Relaxed structures from a DFT study of these cases:
- the reaction Sn(CH3)* + F* + CH4(g) → Sn(CH3)2* + HF(g) at a top Sn atom (originally bonded to 5 O and 1 F) on fluorinated rutile SnO2(110), with 9.3 F per nm²
- the reaction Sn(CH3)2* + 2 F* → Sn vacancy + SnF2(CH3)2(g) at a top Sn atom (originally bonded to 5 O and 1 F) on fluorinated rutile SnO2(110), with 9.3 F per nm²
- the reaction Sn* + 4 F* → Sn vacancy + SnF4(g) at a top Sn atom (originally bonded to 5 O and 1 F) on fluorinated rutile SnO2(110), with 9.3 F per nm²
- the reaction Sn* + 4 F* + 2 CH4(g) → Sn vacancy + SnF2(CH3)2(g) + 2 HF(g) at a top Sn atom (originally bonded to 5 O and 1 F) on fluorinated rutile SnO2(110), with 9.3 F per nm²
- the reaction Sn(CH3)* + F* + Al(CH3)3(g) → Sn(CH3)2* + AlF(CH3)2(g) at a top Sn atom (originally bonded to 5 O and 1 F) on fluorinated rutile SnO2(110), with 9.3 F per nm²
- the reaction Sn* + 4 F* + 2 Al(CH3)3(g) → Sn vacancy + SnF2(CH3)2(g) + 2 AlF(CH3)2(g) at a top Sn atom (originally bonded to 5 O and 1 F) on fluorinated rutile SnO2(110), with 9.3 F per nm²
- a top Sn atom (originally bonded to 5 O and 1 F) carrying 1 CH3 (the surface has 1 F fewer) on fluorinated rutile SnO2(110), with 9.3 F per nm²
- a top Sn atom (originally bonded to 5 O and 1 F) carrying 2 CH3 (the surface has 2 F fewer) on fluorinated rutile SnO2(110), with 9.3 F per nm²

They can include metastable forms and reference structures, such as a clean host or a free molecule. Learned potentials proposed many of the starting structures, and made any amorphous part.

A slab (C2F22H6O84Sn48), relaxed in r2SCAN+rVV10 with the first 78 atoms held:
162
Lattice="11.7086 0 0 4.0184 10.9974 0 0 0 35" pbc="T T F"
F 2.622 1.834 6.001
F 5.241 3.667 6.001
F 7.865 5.499 6.001
F 10.487 7.33 6.001
F 13.108 9.16 6
F 4.019 10.996 6
F 7.162 0.92 6.77
F 9.783 2.751 6.77
F 12.404 4.586 6.769
F 3.317 6.419 6.77
F 5.939 8.251 6.77
F 8.559 10.085 6.769
Sn 11.705 0.003 7.896
Sn 2.618 1.837 7.897
Sn 5.239 3.67 7.898
Sn 7.86 5.502 7.898
Sn 10.481 7.336 7.897
Sn 13.102 9.168 7.897
O 9.626 0.187 8.003
O 4.697 1.655 8.011
O 12.247 2.02 8.004
O 7.318 3.487 8.01
O 3.159 3.853 8.006
O 9.939 5.321 8.011
O 5.781 5.686 8.006
O 12.56 7.154 8.012
O 8.402 7.519 8.005
O 3.473 8.987 8.01
O 11.023 9.352 8.005
O 6.094 10.82 8.011
Sn 5.851 0.004 8.1
Sn 8.472 1.837 8.101
Sn 11.093 3.67 8.098
Sn 13.714 5.503 8.1
Sn 4.627 7.336 8.1
Sn 7.248 9.169 8.099
O 7.161 0.921 9.353
O 9.782 2.755 9.352
O 12.402 4.587 9.352
O 3.316 6.42 9.352
O 5.937 8.254 9.352
O 8.558 10.087 9.352
O 11.704 0.006 9.982
O 2.617 1.838 9.983
O 5.239 3.671 9.983
O 7.86 5.503 9.983
O 10.481 7.336 9.983
O 13.102 9.17 9.983
Sn 1.308 0.92 11.277
Sn 3.929 2.753 11.277
Sn 6.55 4.586 11.278
Sn 9.171 6.419 11.278
Sn 11.792 8.252 11.277
Sn 14.413 10.085 11.277
O 9.217 0.772 11.363
Sn 7.162 0.921 11.416
O 5.106 1.071 11.364
O 11.839 2.604 11.364
Sn 9.783 2.753 11.415
O 7.727 2.903 11.363
O 2.751 4.437 11.364
Sn 12.404 4.586 11.414
O 10.348 4.736 11.364
O 5.373 6.27 11.362
Sn 3.317 6.42 11.415
O 12.969 6.569 11.362
O 7.994 8.103 11.363
Sn 5.938 8.252 11.415
O 3.882 8.402 11.363
O 10.614 9.936 11.362
Sn 8.559 10.085 11.415
O 6.503 10.235 11.362
O 11.706 0.004 12.594
O 2.618 1.837 12.595
O 5.239 3.671 12.595
O 7.86 5.504 12.595
O 10.482 7.336 12.595
O 13.102 9.169 12.594
O 7.155 0.908 13.397
O 9.773 2.735 13.447
O 12.419 4.579 13.457
O 3.323 6.406 13.464
O 5.946 8.248 13.461
O 8.579 10.095 13.466
Sn 2.617 1.836 14.622
Sn 5.253 3.661 14.644
Sn 7.857 5.508 14.637
Sn 10.491 7.324 14.638
Sn 4.019 10.988 14.634
O 9.67 0.143 14.685
O 4.658 1.699 14.693
Sn 8.424 1.801 14.75
O 12.27 1.98 14.705
O 7.296 3.541 14.667
Sn 11.086 3.66 14.734
O 3.188 3.821 14.747
O 9.914 5.345 14.679
O 5.799 5.652 14.718
O 12.548 7.179 14.701
O 8.432 7.488 14.712
O 3.453 9.006 14.694
Sn 13.1 9.173 14.655
O 11.049 9.292 14.704
O 6.075 10.851 14.685
Sn 5.897 0.028 14.792
Sn 13.715 5.501 14.789
Sn 4.632 7.336 14.78
Sn 7.263 9.178 14.76
O 7.16 0.944 16.012
O 9.75 2.748 16.009
O 12.375 4.57 16.075
O 3.318 6.423 16.086
O 5.955 8.261 16.081
O 8.56 10.132 16.064
O 2.617 1.807 16.701
O 5.29 3.638 16.747
O 7.873 5.493 16.716
O 10.498 7.275 16.712
O 13.112 9.174 16.738
O 4.047 10.96 16.709
Sn 3.887 2.792 17.9
Sn 1.302 0.9 17.96
Sn 9.671 2.669 18.002
O 2.745 4.418 18.047
Sn 6.602 4.569 18.016
Sn 9.183 6.397 17.97
Sn 11.769 8.269 17.981
Sn 14.415 10.102 18.001
O 11.792 2.546 18.098
O 10.281 4.68 18.148
O 5.402 6.213 18.086
O 12.927 6.587 18.086
O 8.038 8.079 18.095
O 3.876 8.431 18.089
Sn 8.644 10.053 18.091
O 6.563 10.271 18.115
Sn 12.359 4.567 18.158
Sn 3.304 6.435 18.161
Sn 5.958 8.249 18.163
O 10.573 9.776 18.305
O 9.455 0.768 18.414
O 4.888 1.128 18.486
O 7.799 3.087 18.491
F 2.482 1.948 19.295
F 10.505 7.177 19.33
F 13.145 9.106 19.33
F 4.192 10.893 19.341
F 5.201 3.626 19.364
F 7.835 5.681 19.351
H 7.965 0.612 19.855
F 12.389 4.5 20.074
F 3.329 6.348 20.071
F 5.988 8.271 20.076
F 8.64 10.245 20.221
Sn 5.442 1.133 20.461
C 7.471 0.74 20.816
H 7.901 1.568 21.377
H 3.684 2.966 21.389
H 11.529 10.815 21.398
H 3.161 1.312 21.806
C 4.006 1.996 21.759
H 4.466 2.106 22.74

A slab (C2F22H6O84Sn48), relaxed in r2SCAN+rVV10 with the first 78 atoms held:
162
Lattice="11.7086 0 0 4.0184 10.9974 0 0 0 35" pbc="T T F"
F 2.622 1.834 6.001
F 5.241 3.667 6.001
F 7.865 5.499 6.001
F 10.487 7.33 6.001
F 13.108 9.16 6
F 4.019 10.996 6
F 7.162 0.92 6.77
F 9.783 2.751 6.77
F 12.404 4.586 6.769
F 3.317 6.419 6.77
F 5.939 8.251 6.77
F 8.559 10.085 6.769
Sn 11.705 0.003 7.896
Sn 2.618 1.837 7.897
Sn 5.239 3.67 7.898
Sn 7.86 5.502 7.898
Sn 10.481 7.336 7.897
Sn 13.102 9.168 7.897
O 9.626 0.187 8.003
O 4.697 1.655 8.011
O 12.247 2.02 8.004
O 7.318 3.487 8.01
O 3.159 3.853 8.006
O 9.939 5.321 8.011
O 5.781 5.686 8.006
O 12.56 7.154 8.012
O 8.402 7.519 8.005
O 3.473 8.987 8.01
O 11.023 9.352 8.005
O 6.094 10.82 8.011
Sn 5.851 0.004 8.1
Sn 8.472 1.837 8.101
Sn 11.093 3.67 8.098
Sn 13.714 5.503 8.1
Sn 4.627 7.336 8.1
Sn 7.248 9.169 8.099
O 7.161 0.921 9.353
O 9.782 2.755 9.352
O 12.402 4.587 9.352
O 3.316 6.42 9.352
O 5.937 8.254 9.352
O 8.558 10.087 9.352
O 11.704 0.006 9.982
O 2.617 1.838 9.983
O 5.239 3.671 9.983
O 7.86 5.503 9.983
O 10.481 7.336 9.983
O 13.102 9.17 9.983
Sn 1.308 0.92 11.277
Sn 3.929 2.753 11.277
Sn 6.55 4.586 11.278
Sn 9.171 6.419 11.278
Sn 11.792 8.252 11.277
Sn 14.413 10.085 11.277
O 9.217 0.772 11.363
Sn 7.162 0.921 11.416
O 5.106 1.071 11.364
O 11.839 2.604 11.364
Sn 9.783 2.753 11.415
O 7.727 2.903 11.363
O 2.751 4.437 11.364
Sn 12.404 4.586 11.414
O 10.348 4.736 11.364
O 5.373 6.27 11.362
Sn 3.317 6.42 11.415
O 12.969 6.569 11.362
O 7.994 8.103 11.363
Sn 5.938 8.252 11.415
O 3.882 8.402 11.363
O 10.614 9.936 11.362
Sn 8.559 10.085 11.415
O 6.503 10.235 11.362
O 11.706 0.004 12.594
O 2.618 1.837 12.595
O 5.239 3.671 12.595
O 7.86 5.504 12.595
O 10.482 7.336 12.595
O 13.102 9.169 12.594
O 7.147 0.919 13.397
O 9.761 2.751 13.447
O 12.401 4.603 13.457
O 3.306 6.43 13.464
O 5.936 8.261 13.461
O 8.575 10.101 13.466
Sn 0 -0.001 14.637
Sn 2.61 1.85 14.638
Sn 7.848 5.512 14.634
Sn 10.481 7.336 14.623
Sn 13.099 9.185 14.644
O 9.669 0.148 14.667
O 4.65 1.699 14.703
Sn 8.421 1.805 14.75
O 12.262 1.987 14.679
O 7.292 3.544 14.685
Sn 5.242 3.666 14.655
Sn 11.082 3.667 14.734
O 3.18 3.832 14.702
O 9.91 5.356 14.706
O 5.792 5.66 14.695
O 12.541 7.191 14.746
O 8.426 7.49 14.686
O 3.448 9.014 14.717
O 11.051 9.3 14.693
O 6.075 10.857 14.711
Sn 5.89 0.039 14.792
Sn 13.713 5.504 14.789
Sn 4.628 7.34 14.78
Sn 7.262 9.18 14.76
O 7.183 0.912 16.013
O 9.767 2.722 16.009
O 12.379 4.564 16.075
O 3.32 6.419 16.085
O 5.952 8.266 16.081
O 8.602 10.071 16.065
O 11.699 0.02 16.717
O 2.568 1.871 16.712
O 5.246 3.675 16.738
O 7.832 5.548 16.706
O 10.455 7.348 16.703
O 13.09 9.227 16.747
Sn 11.815 8.202 17.906
Sn 1.29 0.938 17.97
Sn 3.936 2.724 17.982
Sn 9.667 2.676 18.001
Sn 6.566 4.584 17.997
Sn 9.149 6.421 17.957
Sn 14.414 10.139 18.017
O 11.763 2.559 18.147
O 2.753 4.389 18.084
O 10.278 4.712 18.097
O 5.398 6.254 18.083
O 12.949 6.569 18.05
O 8.049 8.146 18.112
O 3.838 8.448 18.087
Sn 8.559 10.172 18.093
O 6.496 10.283 18.098
Sn 12.37 4.551 18.157
Sn 3.326 6.401 18.16
Sn 5.941 8.271 18.163
O 4.938 1.083 18.315
O 7.806 3.128 18.404
O 9.412 0.774 18.497
O 10.601 9.724 18.481
F 2.475 1.914 19.331
F 5.195 3.733 19.328
F 7.819 5.704 19.337
F 10.535 7.175 19.293
F 13.053 9.144 19.364
F 4.173 10.916 19.351
H 7.148 1.861 19.859
F 12.314 4.6 20.074
F 3.27 6.441 20.07
F 5.975 8.29 20.075
F 8.753 10.093 20.223
Sn 10.802 10.296 20.44
C 7.032 1.348 20.812
H 6.126 1.68 21.32
H 11.374 7.786 21.31
H 7.904 1.485 21.449
C 11.247 8.741 21.809
H 12.158 9.012 22.34
H 10.407 8.692 22.502

A slab (C2F22H6O84Sn48), relaxed in r2SCAN+rVV10 with the first 78 atoms held:
162
Lattice="11.7086 0 0 4.0184 10.9974 0 0 0 35" pbc="T T F"
F 2.622 1.834 6.001
F 5.241 3.667 6.001
F 7.865 5.499 6.001
F 10.487 7.33 6.001
F 13.108 9.16 6
F 4.019 10.996 6
F 7.162 0.92 6.77
F 9.783 2.751 6.77
F 12.404 4.586 6.769
F 3.317 6.419 6.77
F 5.939 8.251 6.77
F 8.559 10.085 6.769
Sn 11.705 0.003 7.896
Sn 2.618 1.837 7.897
Sn 5.239 3.67 7.898
Sn 7.86 5.502 7.898
Sn 10.481 7.336 7.897
Sn 13.102 9.168 7.897
O 9.626 0.187 8.003
O 4.697 1.655 8.011
O 12.247 2.02 8.004
O 7.318 3.487 8.01
O 3.159 3.853 8.006
O 9.939 5.321 8.011
O 5.781 5.686 8.006
O 12.56 7.154 8.012
O 8.402 7.519 8.005
O 3.473 8.987 8.01
O 11.023 9.352 8.005
O 6.094 10.82 8.011
Sn 5.851 0.004 8.1
Sn 8.472 1.837 8.101
Sn 11.093 3.67 8.098
Sn 13.714 5.503 8.1
Sn 4.627 7.336 8.1
Sn 7.248 9.169 8.099
O 7.161 0.921 9.353
O 9.782 2.755 9.352
O 12.402 4.587 9.352
O 3.316 6.42 9.352
O 5.937 8.254 9.352
O 8.558 10.087 9.352
O 11.704 0.006 9.982
O 2.617 1.838 9.983
O 5.239 3.671 9.983
O 7.86 5.503 9.983
O 10.481 7.336 9.983
O 13.102 9.17 9.983
Sn 1.308 0.92 11.277
Sn 3.929 2.753 11.277
Sn 6.55 4.586 11.278
Sn 9.171 6.419 11.278
Sn 11.792 8.252 11.277
Sn 14.413 10.085 11.277
O 9.217 0.772 11.363
Sn 7.162 0.921 11.416
O 5.106 1.071 11.364
O 11.839 2.604 11.364
Sn 9.783 2.753 11.415
O 7.727 2.903 11.363
O 2.751 4.437 11.364
Sn 12.404 4.586 11.414
O 10.348 4.736 11.364
O 5.373 6.27 11.362
Sn 3.317 6.42 11.415
O 12.969 6.569 11.362
O 7.994 8.103 11.363
Sn 5.938 8.252 11.415
O 3.882 8.402 11.363
O 10.614 9.936 11.362
Sn 8.559 10.085 11.415
O 6.503 10.235 11.362
O 11.706 0.004 12.594
O 2.618 1.837 12.595
O 5.239 3.671 12.595
O 7.86 5.504 12.595
O 10.482 7.336 12.595
O 13.102 9.169 12.594
O 7.155 0.907 13.397
O 9.773 2.735 13.447
O 12.418 4.579 13.457
O 3.323 6.406 13.463
O 5.946 8.248 13.461
O 8.58 10.095 13.466
Sn 2.618 1.836 14.622
Sn 5.253 3.661 14.644
Sn 7.857 5.508 14.637
Sn 10.49 7.324 14.638
Sn 4.02 10.987 14.633
O 9.67 0.143 14.685
O 4.658 1.698 14.692
Sn 8.424 1.8 14.75
O 12.271 1.98 14.706
O 7.296 3.541 14.667
Sn 11.086 3.66 14.734
O 3.188 3.821 14.746
O 9.914 5.345 14.68
O 5.799 5.652 14.717
O 12.548 7.179 14.702
O 8.432 7.488 14.712
O 3.453 9.005 14.694
Sn 13.1 9.173 14.655
O 11.049 9.292 14.704
O 6.076 10.851 14.685
Sn 5.897 0.028 14.793
Sn 13.715 5.501 14.789
Sn 4.632 7.335 14.78
Sn 7.264 9.178 14.76
O 7.161 0.943 16.013
O 9.748 2.75 16.009
O 12.374 4.571 16.075
O 3.317 6.423 16.085
O 5.956 8.261 16.08
O 8.561 10.131 16.066
O 2.62 1.807 16.703
O 5.291 3.638 16.746
O 7.873 5.492 16.717
O 10.497 7.277 16.713
O 13.11 9.174 16.738
O 4.049 10.959 16.706
Sn 3.89 2.792 17.904
Sn 1.301 0.9 17.957
Sn 9.67 2.67 18.001
Sn 6.601 4.569 18.017
Sn 9.182 6.397 17.971
Sn 11.768 8.269 17.982
Sn 14.417 10.101 17.997
O 11.792 2.546 18.096
O 2.745 4.418 18.05
O 10.28 4.68 18.147
O 5.401 6.213 18.086
O 12.925 6.586 18.084
O 8.037 8.079 18.098
O 3.876 8.431 18.082
Sn 8.64 10.055 18.094
O 6.562 10.271 18.112
Sn 12.359 4.566 18.158
Sn 3.303 6.434 18.16
Sn 5.957 8.248 18.162
O 10.569 9.773 18.317
O 9.456 0.767 18.404
O 4.901 1.13 18.483
O 7.796 3.084 18.497
F 2.484 1.944 19.292
F 10.506 7.175 19.331
F 13.149 9.104 19.327
F 4.192 10.893 19.337
F 5.198 3.634 19.361
F 7.834 5.68 19.351
H 8.034 0.568 19.859
F 12.383 4.496 20.075
F 3.321 6.366 20.069
F 5.985 8.274 20.075
F 8.628 10.269 20.226
Sn 5.507 1.123 20.443
C 7.514 0.636 20.813
H 3.344 2.524 21.304
H 11.524 10.667 21.317
H 7.949 1.402 21.452
C 4.208 2.1 21.804
H 4.774 2.881 22.31
H 3.888 1.343 22.52

A slab (C2F22H6O84Sn48), relaxed in r2SCAN+rVV10 with the first 78 atoms held:
162
Lattice="11.7086 0 0 4.0184 10.9974 0 0 0 35" pbc="T T F"
F 2.622 1.834 6.001
F 5.241 3.667 6.001
F 7.865 5.499 6.001
F 10.487 7.33 6.001
F 13.108 9.16 6
F 4.019 10.996 6
F 7.162 0.92 6.77
F 9.783 2.751 6.77
F 12.404 4.586 6.769
F 3.317 6.419 6.77
F 5.939 8.251 6.77
F 8.559 10.085 6.769
Sn 11.705 0.003 7.896
Sn 2.618 1.837 7.897
Sn 5.239 3.67 7.898
Sn 7.86 5.502 7.898
Sn 10.481 7.336 7.897
Sn 13.102 9.168 7.897
O 9.626 0.187 8.003
O 4.697 1.655 8.011
O 12.247 2.02 8.004
O 7.318 3.487 8.01
O 3.159 3.853 8.006
O 9.939 5.321 8.011
O 5.781 5.686 8.006
O 12.56 7.154 8.012
O 8.402 7.519 8.005
O 3.473 8.987 8.01
O 11.023 9.352 8.005
O 6.094 10.82 8.011
Sn 5.851 0.004 8.1
Sn 8.472 1.837 8.101
Sn 11.093 3.67 8.098
Sn 13.714 5.503 8.1
Sn 4.627 7.336 8.1
Sn 7.248 9.169 8.099
O 7.161 0.921 9.353
O 9.782 2.755 9.352
O 12.402 4.587 9.352
O 3.316 6.42 9.352
O 5.937 8.254 9.352
O 8.558 10.087 9.352
O 11.704 0.006 9.982
O 2.617 1.838 9.983
O 5.239 3.671 9.983
O 7.86 5.503 9.983
O 10.481 7.336 9.983
O 13.102 9.17 9.983
Sn 1.308 0.92 11.277
Sn 3.929 2.753 11.277
Sn 6.55 4.586 11.278
Sn 9.171 6.419 11.278
Sn 11.792 8.252 11.277
Sn 14.413 10.085 11.277
O 9.217 0.772 11.363
Sn 7.162 0.921 11.416
O 5.106 1.071 11.364
O 11.839 2.604 11.364
Sn 9.783 2.753 11.415
O 7.727 2.903 11.363
O 2.751 4.437 11.364
Sn 12.404 4.586 11.414
O 10.348 4.736 11.364
O 5.373 6.27 11.362
Sn 3.317 6.42 11.415
O 12.969 6.569 11.362
O 7.994 8.103 11.363
Sn 5.938 8.252 11.415
O 3.882 8.402 11.363
O 10.614 9.936 11.362
Sn 8.559 10.085 11.415
O 6.503 10.235 11.362
O 11.706 0.004 12.594
O 2.618 1.837 12.595
O 5.239 3.671 12.595
O 7.86 5.504 12.595
O 10.482 7.336 12.595
O 13.102 9.169 12.594
O 7.155 0.908 13.397
O 9.773 2.734 13.448
O 12.418 4.579 13.457
O 3.323 6.406 13.463
O 5.945 8.248 13.461
O 8.579 10.094 13.466
Sn 2.618 1.836 14.623
Sn 5.253 3.661 14.644
Sn 7.857 5.508 14.638
Sn 10.49 7.324 14.638
Sn 4.02 10.987 14.633
O 9.67 0.143 14.685
O 4.658 1.698 14.692
Sn 8.424 1.8 14.75
O 12.271 1.98 14.706
O 7.296 3.541 14.666
Sn 11.086 3.66 14.734
O 3.188 3.821 14.746
O 9.914 5.345 14.679
O 5.799 5.652 14.718
O 12.548 7.179 14.701
O 8.431 7.487 14.712
O 3.453 9.006 14.695
Sn 13.1 9.173 14.654
O 11.049 9.292 14.703
O 6.076 10.851 14.685
Sn 5.897 0.029 14.792
Sn 13.715 5.501 14.788
Sn 4.632 7.335 14.781
Sn 7.263 9.178 14.76
O 7.161 0.944 16.013
O 9.748 2.75 16.009
O 12.374 4.571 16.075
O 3.317 6.423 16.085
O 5.956 8.261 16.08
O 8.561 10.131 16.065
O 2.621 1.807 16.704
O 5.29 3.637 16.747
O 7.873 5.49 16.717
O 10.497 7.276 16.712
O 13.11 9.174 16.737
O 4.049 10.96 16.706
Sn 3.89 2.791 17.907
Sn 1.302 0.9 17.958
Sn 9.67 2.671 18.001
O 2.745 4.417 18.05
Sn 6.6 4.569 18.018
Sn 9.182 6.397 17.97
Sn 11.768 8.269 17.982
Sn 14.417 10.101 17.996
O 11.792 2.546 18.097
O 10.28 4.68 18.147
O 5.401 6.214 18.086
O 12.925 6.587 18.083
O 8.037 8.079 18.097
O 3.876 8.431 18.083
Sn 8.64 10.055 18.092
O 6.563 10.271 18.111
Sn 12.359 4.567 18.157
Sn 3.303 6.434 18.16
Sn 5.956 8.248 18.163
O 10.569 9.773 18.315
O 9.456 0.768 18.403
O 4.904 1.129 18.482
O 7.796 3.085 18.5
F 2.485 1.942 19.294
F 10.506 7.175 19.331
F 13.148 9.105 19.327
F 4.19 10.893 19.337
F 5.198 3.635 19.363
F 7.834 5.681 19.351
H 8.048 0.571 19.865
F 12.385 4.5 20.073
F 3.324 6.366 20.069
F 5.987 8.276 20.075
F 8.632 10.263 20.223
Sn 5.516 1.115 20.439
C 7.522 0.63 20.815
H 3.371 2.543 21.302
H 11.531 10.657 21.312
H 7.952 1.392 21.463
C 4.21 2.075 21.805
H 4.786 2.821 22.35
H 3.854 1.301 22.485
